Relaxed surfaces of CaLaGe2 (Amm2)

Miller indices refer to the conventional cell with roughly a = 4.1 Å, b = 4.6 Å, c = 11.2 Å. A slab's termination, or an adsorbate's site, needn't be the most stable one. Unless it was free, the lattice is the bulk crystal's, which may come from another functional.

A (001) slab (2 Ca, 4 Ge and 2 La atoms), relaxed in RPBE with the first 4 atoms held:
8
Lattice="4.121 0 0 0 4.6303 0 0 0 24.3831" pbc="T T F"
Ca 0 0 6.653
Ge 2.06 2.315 7.213
Ge 0 2.315 8.968
La 2.06 0 9.675
Ca 0 2.315 12.186
Ge 2.06 0 12.889
Ge 0 0 14.656
La 2.06 2.315 15.235

A (001) slab with OH added as an adsorbate (4 Ca, 8 Ge, 1 H, 4 La and 1 O atoms), relaxed in RPBE with the first 8 atoms held:
18
Lattice="4.121 4.6303 0 -4.121 4.6303 0 0 0 24.3831" pbc="T T F"
Ca 0 0 6.653
Ca 0 4.63 6.653
Ge -2.06 2.315 7.213
Ge 2.06 2.315 7.213
Ge 0 2.315 8.968
Ge 0 6.945 8.968
La -2.06 4.63 9.675
La 2.06 4.63 9.675
Ca 0 2.31 12.23
Ca 0 6.946 12.202
Ge -2.056 4.632 12.888
Ge 2.056 4.632 12.888
Ge 0 0.082 14.577
Ge 0 4.531 14.586
La -1.869 6.931 15.404
La 1.869 6.931 15.404
O 0 6.953 17.039
H 0 7.78 17.553
